Relaxed structures: Cmcm ZrSi2(010) on C2/c Ba2ZnO3(001)

10 cells of ZrSi2(010) on 4 of Ba2ZnO3(001), with [10-3] along [010]; the film is strained by −0.3% and −2.3% in the plane and +1.2% along its normal. The learned potential PET-MAD placed the film on the substrate, for up to three pairs of terminations. DFT then relaxed up to 6 Å on each side of the interface, with the rest of the substrate held and the rest of the film rigid, and the same atoms of each slab alone.

The interface (48 Ba, 72 O, 80 Si, 24 Zn and 40 Zr atoms), relaxed in r2SCAN+rVV10:
264
Lattice="0 11.3282 0 -11.6056 0 0 0 0 46.08" pbc="T T F"
O -10.901 4.355 6.83
O -5.098 4.355 6.83
O -7.999 10.02 6.83
O -2.196 10.02 6.83
Ba -8.427 4.28 7.146
Ba -2.624 4.28 7.146
Ba -11.329 9.944 7.146
Ba -5.526 9.944 7.146
O -8.69 1.947 7.994
O -2.887 1.947 7.994
O -11.592 7.611 7.994
O -5.789 7.611 7.994
Zn -8.353 0.021 8.163
Zn -2.55 0.021 8.163
Ba -11.277 2.322 8.205
Ba -5.474 2.322 8.205
Zn -11.254 5.685 8.163
Zn -5.451 5.685 8.163
Ba -8.376 7.986 8.205
Ba -2.573 7.986 8.205
O -6.741 4.572 9.323
O -0.938 4.572 9.323
O -9.6 5.615 9.289
O -3.797 5.615 9.289
O -9.642 10.236 9.323
O -3.84 10.236 9.323
O -6.698 11.279 9.289
O -0.895 11.279 9.289
Zn -8.001 5.649 10.408
Zn -2.198 5.649 10.408
Zn -10.902 11.313 10.408
Zn -5.099 11.313 10.408
Ba -8.02 2.306 10.593
Ba -2.217 2.306 10.593
Ba -10.921 7.97 10.593
Ba -5.118 7.97 10.593
O -10.65 1.919 10.805
O -4.847 1.919 10.805
O -7.749 7.583 10.805
O -1.946 7.583 10.805
Ba -10.914 4.479 11.515
Ba -5.111 4.479 11.515
Ba -8.013 10.143 11.515
Ba -2.21 10.143 11.515
O -8.167 4.546 12.05
O -2.364 4.546 12.05
O -11.068 10.21 12.05
O -5.266 10.21 12.05
O -7.858 1.118 12.911
O -2.055 1.118 12.911
O -10.759 6.782 12.911
O -4.957 6.782 12.911
Ba -10.905 1.177 13.424
Ba -5.103 1.177 13.424
Ba -8.004 6.841 13.424
Ba -2.201 6.841 13.424
O -11.204 3.725 14.147
O -5.401 3.725 14.147
O -8.303 9.389 14.147
O -2.5 9.389 14.147
Ba -8.001 3.339 14.394
Ba -2.198 3.339 14.394
Ba -10.902 9.003 14.394
Ba -5.099 9.003 14.394
Zn -10.913 5.641 14.527
Zn -5.11 5.641 14.527
Zn -8.012 11.305 14.527
Zn -2.209 11.305 14.527
O -9.273 1.077 15.614
O -3.471 1.077 15.614
O -9.273 5.631 15.614
O -3.471 5.631 15.614
O -6.372 6.741 15.614
O -0.569 6.741 15.614
O -6.372 11.295 15.614
O -0.569 11.295 15.614
Zn -7.634 5.641 16.701
Zn -1.831 5.641 16.701
Zn -10.535 11.305 16.701
Zn -4.733 11.305 16.701
Ba -10.546 3.339 16.834
Ba -4.743 3.339 16.834
Ba -7.645 9.003 16.834
Ba -1.842 9.003 16.834
O -7.343 3.725 17.081
O -1.54 3.725 17.081
O -10.244 9.389 17.081
O -4.442 9.389 17.081
Ba -7.642 1.177 17.804
Ba -1.839 1.177 17.804
Ba -10.543 6.841 17.804
Ba -4.74 6.841 17.804
O -10.689 1.118 18.317
O -4.886 1.118 18.317
O -7.787 6.782 18.317
O -1.985 6.782 18.317
O -10.38 4.546 19.178
O -4.577 4.546 19.178
O -7.478 10.21 19.178
O -1.676 10.21 19.178
Ba -1.855 4.357 19.697
Ba -7.569 4.56 19.74
Ba -4.627 10.171 19.693
Ba -10.555 10.071 19.751
O -2.287 1.803 20.405
O -4.922 7.6 20.35
O -7.809 2.01 20.529
Ba -10.444 2.271 20.555
O -10.907 7.599 20.585
Ba -1.952 7.82 20.572
Ba -7.496 8.107 20.631
Ba -4.877 2.252 20.697
Zn -7.595 0.069 20.836
Zn -10.521 5.697 20.801
Zn -1.815 11.243 20.794
Zn -4.652 5.756 20.889
O -0.145 0.286 21.839
O -0.18 4.433 21.762
O -8.824 5.705 21.793
O -2.83 9.909 21.788
O -9.063 10.529 21.876
O -6.008 10.992 21.871
O -2.908 5.712 22.002
O -5.944 4.866 22.095
Zn -7.193 6.046 23.012
Zn -10.369 0.094 23.127
Ba -1.873 1.813 23.081
Zn -1.32 5.358 23.064
O -4.348 2.438 23.221
O -7.105 7.969 23.288
Ba -4.708 9.358 23.318
Ba -9.713 7.691 23.404
Ba -7.081 2.78 23.456
Ba -10.366 4.078 23.826
Ba -1.273 9.202 23.781
Ba -7.694 10.531 23.992
Ba -4.113 4.835 24.074
O -9.506 1.561 24.272
O -0.251 6.483 24.269
O -8.131 5.119 24.482
O -10.537 9.999 24.479
O -2.724 11.178 24.516
Zn -4.632 1.129 24.616
O -1.481 3.846 24.555
Zr -9.507 1.797 26.382
Zr -0.334 6.447 26.351
Zr -1.45 3.184 26.505
Zr -8.261 5.298 26.479
Zr -10.631 9.873 26.535
Zr -2.632 11.018 26.499
Zr -6.037 0.786 26.839
Zr -3.721 7.575 26.841
Zr -4.869 4.139 26.937
Zr -7.196 8.67 26.866
Si -9.562 7.55 27.085
Si -0.28 0.818 27.191
Si -7.243 3.019 27.217
Si -10.633 4.172 27.157
Si -6.014 6.423 27.25
Si -1.389 8.739 27.15
Si -4.897 9.832 27.171
Si -3.686 1.921 27.365
Si -2.585 5.334 27.383
Si -8.353 10.962 27.354
Si -10.118 5.892 28.742
Si -11.264 2.489 28.76
Si -0.796 10.412 28.785
Si -4.306 0.183 28.895
Si -7.825 1.383 28.892
Si -6.637 4.733 28.888
Si -1.938 7.049 28.86
Si -5.455 8.156 28.895
Si -8.978 9.24 28.861
Si -3.11 3.603 28.967
Zr -10.12 0.223 29.718
Zr -1.962 1.322 29.725
Zr -8.976 3.639 29.708
Zr -0.792 4.753 29.71
Zr -7.804 7.003 29.731
Zr -11.261 8.14 29.713
Zr -3.115 9.285 29.734
Zr -5.464 2.471 29.758
Zr -4.29 5.88 29.753
Zr -6.648 10.422 29.751
Si -6.044 0.783 31.884
Si -0.239 0.78 31.871
Si -9.526 1.916 31.884
Si -3.721 1.913 31.871
Si -7.202 3.046 31.871
Si -1.402 3.049 31.884
Si -10.684 4.179 31.871
Si -4.883 4.181 31.884
Si -8.365 5.314 31.884
Si -2.56 5.312 31.871
Si -6.042 6.445 31.871
Si -0.241 6.447 31.884
Si -9.524 7.577 31.871
Si -3.723 7.58 31.884
Si -7.205 8.713 31.884
Si -1.4 8.71 31.871
Si -10.686 9.846 31.884
Si -4.881 9.843 31.871
Si -8.363 10.976 31.871
Si -2.562 10.979 31.884
Zr -4.306 0.215 34.031
Zr -7.788 1.348 34.031
Zr -11.269 2.481 34.031
Zr -3.145 3.614 34.031
Zr -6.627 4.746 34.031
Zr -10.109 5.879 34.031
Zr -1.985 7.012 34.031
Zr -5.466 8.145 34.031
Zr -8.948 9.278 34.031
Zr -0.824 10.41 34.031
Si -10.108 0.215 34.85
Si -1.985 1.348 34.85
Si -5.466 2.481 34.85
Si -8.948 3.613 34.85
Si -0.824 4.746 34.85
Si -4.306 5.879 34.85
Si -7.787 7.012 34.85
Si -11.269 8.145 34.85
Si -3.145 9.278 34.85
Si -6.627 10.41 34.85
Si -6.045 0.782 36.415
Si -9.527 1.915 36.415
Si -1.403 3.047 36.415
Si -4.885 4.18 36.415
Si -8.366 5.313 36.415
Si -0.242 6.446 36.415
Si -3.724 7.579 36.415
Si -7.206 8.712 36.415
Si -10.687 9.844 36.415
Si -2.563 10.977 36.415
Zr -0.241 0.781 37.169
Zr -3.723 1.914 37.169
Zr -7.205 3.047 37.169
Zr -10.686 4.18 37.169
Zr -2.563 5.312 37.169
Zr -6.044 6.445 37.169
Zr -9.526 7.578 37.169
Zr -1.402 8.711 37.169
Zr -4.884 9.844 37.169
Zr -8.365 10.977 37.169
Si -10.109 0.213 39.354
Si -4.295 0.215 39.367
Si -7.776 1.348 39.367
Si -1.985 1.346 39.354
Si -11.258 2.481 39.367
Si -5.467 2.479 39.354
Si -8.949 3.612 39.354
Si -3.134 3.614 39.367
Si -6.616 4.746 39.367
Si -0.825 4.745 39.354
Si -10.098 5.879 39.367
Si -4.306 5.878 39.354
Si -7.788 7.01 39.354
Si -1.974 7.012 39.367
Si -11.27 8.143 39.354
Si -5.455 8.145 39.367
Si -8.937 9.278 39.367
Si -3.146 9.276 39.354
Si -6.628 10.409 39.354
Si -0.813 10.411 39.367

The strained slab of Cmcm ZrSi2(010) alone (80 Si and 40 Zr atoms), relaxed in r2SCAN+rVV10:
120
Lattice="0 11.3282 0 -11.6056 0 0 0 0 25.6" pbc="T T F"
Zr -6.029 0.791 6.461
Zr -9.511 1.923 6.472
Zr -1.387 3.056 6.461
Zr -4.868 4.189 6.472
Zr -8.351 5.322 6.461
Zr -0.226 6.454 6.473
Zr -3.708 7.587 6.461
Zr -7.19 8.72 6.473
Zr -10.671 9.853 6.462
Zr -2.548 10.986 6.473
Si -0.227 0.79 6.808
Si -7.19 3.056 6.803
Si -2.547 5.322 6.804
Si -9.511 7.588 6.814
Si -4.869 9.853 6.807
Si -3.708 1.923 6.958
Si -10.672 4.189 6.954
Si -6.029 6.454 6.952
Si -1.387 8.72 6.951
Si -8.35 10.986 6.954
Si -4.3 0.195 8.556
Si -7.758 1.385 8.555
Si -11.263 2.461 8.556
Si -3.116 3.651 8.556
Si -6.62 4.727 8.554
Si -10.08 5.915 8.557
Si -1.978 6.993 8.554
Si -5.438 8.181 8.555
Si -8.941 9.259 8.556
Si -0.796 10.447 8.555
Zr -10.075 0.219 9.463
Zr -1.983 1.361 9.463
Zr -5.432 2.485 9.463
Zr -8.946 3.627 9.463
Zr -0.79 4.75 9.463
Zr -4.304 5.893 9.463
Zr -7.754 7.016 9.463
Zr -11.267 8.158 9.463
Zr -3.111 9.281 9.463
Zr -6.625 10.424 9.463
Si -6.029 0.791 11.612
Si -0.224 0.789 11.599
Si -9.511 1.924 11.612
Si -3.706 1.922 11.599
Si -7.188 3.054 11.599
Si -1.387 3.057 11.612
Si -10.669 4.187 11.599
Si -4.869 4.19 11.612
Si -8.35 5.323 11.612
Si -2.545 5.32 11.599
Si -6.027 6.453 11.599
Si -0.226 6.456 11.612
Si -9.509 7.586 11.599
Si -3.708 7.588 11.612
Si -7.19 8.721 11.612
Si -1.385 8.719 11.599
Si -10.671 9.854 11.612
Si -4.867 9.851 11.599
Si -8.348 10.984 11.599
Si -2.547 10.987 11.612
Zr -4.291 0.223 13.759
Zr -7.773 1.356 13.759
Zr -11.254 2.489 13.759
Zr -3.13 3.622 13.759
Zr -6.612 4.755 13.759
Zr -10.094 5.887 13.759
Zr -1.97 7.02 13.759
Zr -5.452 8.153 13.759
Zr -8.933 9.286 13.759
Zr -0.809 10.419 13.759
Si -10.094 0.223 14.578
Si -1.97 1.356 14.578
Si -5.451 2.489 14.578
Si -8.933 3.622 14.578
Si -0.809 4.755 14.578
Si -4.291 5.887 14.578
Si -7.772 7.02 14.578
Si -11.254 8.153 14.578
Si -3.13 9.286 14.578
Si -6.612 10.419 14.578
Si -6.03 0.79 16.144
Si -9.512 1.923 16.144
Si -1.388 3.056 16.144
Si -4.87 4.189 16.144
Si -8.351 5.321 16.144
Si -0.227 6.454 16.144
Si -3.709 7.587 16.144
Si -7.191 8.72 16.144
Si -10.672 9.853 16.144
Si -2.549 10.986 16.144
Zr -0.227 0.79 16.898
Zr -3.708 1.922 16.898
Zr -7.19 3.055 16.898
Zr -10.672 4.188 16.898
Zr -2.548 5.321 16.898
Zr -6.029 6.454 16.898
Zr -9.511 7.587 16.898
Zr -1.387 8.719 16.898
Zr -4.869 9.852 16.898
Zr -8.35 10.985 16.898
Si -10.094 0.222 19.082
Si -4.28 0.223 19.095
Si -7.762 1.356 19.095
Si -1.97 1.355 19.082
Si -11.243 2.489 19.095
Si -5.452 2.487 19.082
Si -8.934 3.62 19.082
Si -3.119 3.622 19.095
Si -6.601 4.755 19.095
Si -0.81 4.753 19.082
Si -10.083 5.888 19.095
Si -4.292 5.886 19.082
Si -7.773 7.019 19.082
Si -1.959 7.02 19.095
Si -11.255 8.152 19.082
Si -5.44 8.153 19.095
Si -8.922 9.286 19.095
Si -3.131 9.284 19.082
Si -6.613 10.417 19.082
Si -0.798 10.419 19.095

The interface (48 Ba, 72 O, 80 Si, 24 Zn and 40 Zr atoms), relaxed in r2SCAN+rVV10:
264
Lattice="0 11.3282 0 -11.6056 0 0 0 0 46.08" pbc="T T F"
O -10.901 4.355 6.832
O -5.098 4.355 6.832
O -7.999 10.02 6.832
O -2.196 10.02 6.832
Ba -8.427 4.28 7.147
Ba -2.624 4.28 7.147
Ba -11.329 9.944 7.147
Ba -5.526 9.944 7.147
O -8.69 1.947 7.995
O -2.887 1.947 7.995
O -11.592 7.611 7.995
O -5.789 7.611 7.995
Zn -8.353 0.021 8.164
Zn -2.55 0.021 8.164
Ba -11.277 2.322 8.206
Ba -5.474 2.322 8.206
Zn -11.254 5.685 8.164
Zn -5.451 5.685 8.164
Ba -8.376 7.986 8.206
Ba -2.573 7.986 8.206
O -6.741 4.572 9.324
O -0.938 4.572 9.324
O -9.6 5.615 9.29
O -3.797 5.615 9.29
O -9.642 10.236 9.324
O -3.84 10.236 9.324
O -6.698 11.279 9.29
O -0.895 11.279 9.29
Zn -8.001 5.649 10.409
Zn -2.198 5.649 10.409
Zn -10.902 11.313 10.409
Zn -5.099 11.313 10.409
Ba -8.02 2.306 10.594
Ba -2.217 2.306 10.594
Ba -10.921 7.97 10.594
Ba -5.118 7.97 10.594
O -10.65 1.919 10.806
O -4.847 1.919 10.806
O -7.749 7.583 10.806
O -1.946 7.583 10.806
Ba -10.914 4.479 11.516
Ba -5.111 4.479 11.516
Ba -8.013 10.143 11.516
Ba -2.21 10.143 11.516
O -8.167 4.546 12.051
O -2.364 4.546 12.051
O -11.068 10.21 12.051
O -5.266 10.21 12.051
O -7.858 1.118 12.913
O -2.055 1.118 12.913
O -10.759 6.782 12.913
O -4.957 6.782 12.913
Ba -10.905 1.177 13.425
Ba -5.103 1.177 13.425
Ba -8.004 6.841 13.425
Ba -2.201 6.841 13.425
O -11.204 3.725 14.148
O -5.401 3.725 14.148
O -8.303 9.389 14.148
O -2.5 9.389 14.148
Ba -8.001 3.339 14.396
Ba -2.198 3.339 14.396
Ba -10.902 9.003 14.396
Ba -5.099 9.003 14.396
Zn -10.913 5.641 14.528
Zn -5.11 5.641 14.528
Zn -8.012 11.305 14.528
Zn -2.209 11.305 14.528
O -9.273 1.077 15.615
O -3.471 1.077 15.615
O -9.273 5.631 15.615
O -3.471 5.631 15.615
O -6.372 6.741 15.615
O -0.569 6.741 15.615
O -6.372 11.295 15.615
O -0.569 11.295 15.615
Zn -7.634 5.641 16.702
Zn -1.831 5.641 16.702
Zn -10.535 11.305 16.702
Zn -4.733 11.305 16.702
Ba -10.546 3.339 16.835
Ba -4.743 3.339 16.835
Ba -7.645 9.003 16.835
Ba -1.842 9.003 16.835
O -7.343 3.725 17.083
O -1.54 3.725 17.083
O -10.244 9.389 17.083
O -4.442 9.389 17.083
Ba -7.642 1.177 17.805
Ba -1.839 1.177 17.805
Ba -10.543 6.841 17.805
Ba -4.74 6.841 17.805
O -10.689 1.118 18.318
O -4.886 1.118 18.318
O -7.787 6.782 18.318
O -1.985 6.782 18.318
O -10.38 4.546 19.18
O -4.577 4.546 19.18
O -7.478 10.21 19.18
O -1.676 10.21 19.18
Ba -7.69 4.48 19.718
Ba -1.884 4.475 19.715
Ba -10.538 10.127 19.71
Ba -4.726 10.123 19.71
O -7.806 1.915 20.406
O -2.018 1.91 20.41
O -10.761 7.602 20.373
O -4.98 7.605 20.391
Ba -10.615 2.337 20.556
Ba -4.811 2.327 20.558
Ba -7.66 7.978 20.608
Ba -1.833 7.968 20.621
Zn -7.625 0.003 20.802
Zn -10.594 5.707 20.831
Zn -4.78 5.708 20.82
Zn -1.829 11.326 20.81
O -6.109 4.633 21.881
O -0.313 4.6 21.89
O -8.927 10.243 21.889
O -3.116 10.222 21.901
O -9.013 5.762 22.023
O -3.195 5.784 22.023
O -6.006 11.269 21.976
O -0.228 11.284 21.997
Zn -10.102 0.176 22.907
Zn -4.284 0.154 22.931
O -3.988 2.034 22.946
O -9.789 2.054 22.934
Zn -7.299 5.787 23.022
Zn -1.486 5.779 23.038
O -0.966 7.61 23.049
O -6.895 7.655 23.084
Ba -7.279 2.2 23.164
Ba -1.479 2.191 23.171
Ba -4.387 7.973 23.229
Ba -10.098 7.966 23.264
Ba -10.239 4.275 23.909
Ba -4.41 4.283 23.882
Ba -1.413 9.895 23.945
Ba -7.224 9.993 23.934
O -7.563 4.45 24.502
O -1.764 4.48 24.574
O -4.091 10.512 24.649
O -9.869 10.601 24.639
Si -1.715 4.215 26.238
Si -7.507 4.254 26.174
Si -4.131 11.051 26.238
Si -10.099 11.151 26.202
Si -2.98 7.633 26.47
Si -0.736 0.736 26.622
Si -6.469 0.805 26.572
Si -8.815 1.967 26.554
Si -3.033 1.98 26.552
Si -8.8 7.669 26.714
Si -11.173 3.041 26.763
Si -5.364 3.134 26.8
Si -10.012 5.498 26.818
Si -6.486 6.476 26.787
Si -0.589 6.555 26.754
Si -5.413 8.629 26.793
Si -11.136 8.699 26.781
Si -4.259 5.394 26.877
Si -7.539 9.753 26.99
Si -1.838 9.856 26.997
Zr -8.215 0.269 28.799
Zr -4.764 1.393 28.819
Zr -1.268 2.445 28.825
Zr -9.421 3.629 28.806
Zr -2.414 5.91 28.803
Zr -3.618 9.279 28.868
Zr -0.106 10.432 28.935
Zr -5.885 4.764 28.991
Zr -10.561 7.054 28.978
Zr -7.053 8.118 29.026
Si -2.459 0.216 29.669
Si -10.544 1.375 29.676
Si -7.08 2.497 29.679
Si -3.555 3.636 29.666
Si -0.125 4.747 29.659
Si -8.248 5.868 29.684
Si -4.714 7.02 29.687
Si -1.291 8.166 29.679
Si -9.365 9.321 29.678
Si -5.914 10.443 29.665
Si -6.49 0.798 31.23
Si -3.008 1.931 31.23
Si -11.132 3.064 31.23
Si -7.65 4.197 31.23
Si -4.168 5.329 31.23
Si -0.687 6.462 31.23
Si -8.811 7.595 31.23
Si -5.329 8.728 31.23
Si -1.847 9.861 31.23
Si -9.971 10.993 31.23
Zr -0.687 0.799 32.049
Zr -8.811 1.932 32.049
Zr -5.329 3.065 32.049
Zr -1.847 4.198 32.049
Zr -9.971 5.331 32.049
Zr -6.49 6.463 32.049
Zr -3.008 7.596 32.049
Zr -11.132 8.729 32.049
Zr -7.65 9.862 32.049
Zr -4.169 10.995 32.049
Si -8.229 0.232 34.208
Si -2.429 0.23 34.195
Si -10.553 1.362 34.195
Si -4.748 1.365 34.208
Si -7.071 2.495 34.195
Si -1.266 2.498 34.208
Si -9.39 3.631 34.208
Si -3.589 3.628 34.195
Si -5.908 4.763 34.208
Si -0.108 4.761 34.195
Si -8.232 5.894 34.195
Si -2.427 5.896 34.208
Si -10.551 7.029 34.208
Si -4.75 7.027 34.195
Si -7.069 8.162 34.208
Si -1.268 8.159 34.195
Si -9.392 9.292 34.195
Si -3.587 9.295 34.208
Si -5.91 10.425 34.195
Si -0.106 10.428 34.208
Zr -6.487 0.797 36.326
Zr -3.006 1.93 36.326
Zr -11.129 3.063 36.326
Zr -7.648 4.195 36.326
Zr -4.166 5.328 36.326
Zr -0.684 6.461 36.326
Zr -8.808 7.594 36.326
Zr -5.327 8.727 36.326
Zr -1.845 9.86 36.326
Zr -9.969 10.992 36.326
Si -0.684 0.797 37.254
Si -8.807 1.93 37.254
Si -5.326 3.063 37.254
Si -1.844 4.196 37.254
Si -9.968 5.329 37.254
Si -6.486 6.461 37.254
Si -3.005 7.594 37.254
Si -11.129 8.727 37.254
Si -7.647 9.86 37.254
Si -4.165 10.993 37.254
Si -8.226 0.234 38.955
Si -4.745 1.367 38.955
Si -1.263 2.499 38.955
Si -9.387 3.632 38.955
Si -5.905 4.765 38.955
Si -2.424 5.898 38.955
Si -10.547 7.031 38.955
Si -7.066 8.164 38.955
Si -3.584 9.296 38.955
Si -0.102 10.429 38.955
Zr -2.422 0.234 39.296
Zr -10.546 1.366 39.296
Zr -7.065 2.499 39.296
Zr -3.583 3.632 39.296
Zr -0.101 4.765 39.296
Zr -8.225 5.898 39.296
Zr -4.744 7.031 39.296
Zr -1.262 8.163 39.296
Zr -9.386 9.296 39.296
Zr -5.904 10.429 39.296

The strained slab of Cmcm ZrSi2(010) alone (80 Si and 40 Zr atoms), relaxed in r2SCAN+rVV10:
120
Lattice="0 11.3282 0 -11.6056 0 0 0 0 25.6" pbc="T T F"
Si -6.484 0.789 6.504
Si -0.676 0.794 6.471
Si -8.795 1.918 6.473
Si -2.992 1.923 6.503
Si -11.118 3.056 6.504
Si -5.318 3.06 6.469
Si -7.632 4.189 6.505
Si -1.834 4.188 6.474
Si -9.957 5.32 6.47
Si -4.157 5.319 6.506
Si -6.476 6.452 6.472
Si -0.676 6.452 6.504
Si -8.8 7.586 6.502
Si -2.994 7.586 6.473
Si -11.119 8.72 6.469
Si -5.312 8.721 6.503
Si -7.64 9.857 6.473
Si -1.835 9.854 6.504
Si -9.956 10.986 6.506
Si -4.153 10.981 6.47
Zr -4.736 1.356 8.749
Zr -8.218 0.223 8.759
Zr -1.254 2.489 8.756
Zr -9.377 3.621 8.753
Zr -5.896 4.755 8.757
Zr -2.415 5.887 8.756
Zr -10.539 7.02 8.753
Zr -7.057 8.153 8.752
Zr -3.575 9.286 8.756
Zr -0.094 10.419 8.753
Si -2.415 0.223 9.441
Si -10.539 1.356 9.441
Si -7.056 2.489 9.441
Si -3.576 3.621 9.441
Si -0.093 4.754 9.441
Si -8.218 5.887 9.441
Si -4.736 7.02 9.441
Si -1.254 8.153 9.441
Si -9.379 9.285 9.441
Si -5.896 10.419 9.441
Si -6.477 0.79 11.026
Si -2.995 1.923 11.026
Si -11.119 3.055 11.026
Si -7.638 4.188 11.026
Si -4.156 5.321 11.026
Si -0.674 6.454 11.026
Si -8.798 7.587 11.026
Si -5.316 8.719 11.026
Si -1.835 9.852 11.026
Si -9.959 10.985 11.026
Zr -0.674 0.791 11.846
Zr -8.798 1.924 11.846
Zr -5.316 3.057 11.846
Zr -1.835 4.189 11.846
Zr -9.959 5.322 11.846
Zr -6.477 6.455 11.846
Zr -2.995 7.588 11.846
Zr -11.119 8.721 11.846
Zr -7.638 9.854 11.846
Zr -4.156 10.986 11.846
Si -8.217 0.224 14.004
Si -2.416 0.221 13.991
Si -10.54 1.354 13.991
Si -4.735 1.357 14.004
Si -7.058 2.487 13.991
Si -1.253 2.489 14.004
Si -9.377 3.622 14.004
Si -3.577 3.62 13.991
Si -5.896 4.755 14.004
Si -0.095 4.752 13.991
Si -8.219 5.885 13.991
Si -2.414 5.888 14.004
Si -10.538 7.021 14.004
Si -4.737 7.018 13.991
Si -7.056 8.153 14.004
Si -1.255 8.151 13.991
Si -9.379 9.284 13.991
Si -3.575 9.286 14.004
Si -5.898 10.416 13.991
Si -0.093 10.419 14.004
Zr -6.474 0.788 16.122
Zr -2.993 1.921 16.122
Zr -11.117 3.054 16.122
Zr -7.635 4.187 16.122
Zr -4.153 5.32 16.122
Zr -0.672 6.453 16.122
Zr -8.796 7.585 16.122
Zr -5.314 8.718 16.122
Zr -1.832 9.851 16.122
Zr -9.956 10.984 16.122
Si -0.671 0.789 17.05
Si -8.795 1.922 17.05
Si -5.313 3.054 17.05
Si -1.831 4.187 17.05
Si -9.955 5.32 17.05
Si -6.474 6.453 17.05
Si -2.992 7.586 17.05
Si -11.116 8.719 17.05
Si -7.634 9.851 17.05
Si -4.153 10.984 17.05
Si -8.214 0.225 18.751
Si -4.732 1.358 18.751
Si -1.25 2.491 18.751
Si -9.374 3.624 18.751
Si -5.893 4.757 18.751
Si -2.411 5.889 18.751
Si -10.535 7.022 18.751
Si -7.053 8.155 18.751
Si -3.571 9.288 18.751
Si -0.09 10.421 18.751
Zr -2.41 0.225 19.092
Zr -10.534 1.358 19.092
Zr -7.052 2.491 19.092
Zr -3.57 3.624 19.092
Zr -0.088 4.756 19.092
Zr -8.213 5.889 19.092
Zr -4.731 7.022 19.092
Zr -1.249 8.155 19.092
Zr -9.373 9.288 19.092
Zr -5.891 10.421 19.092
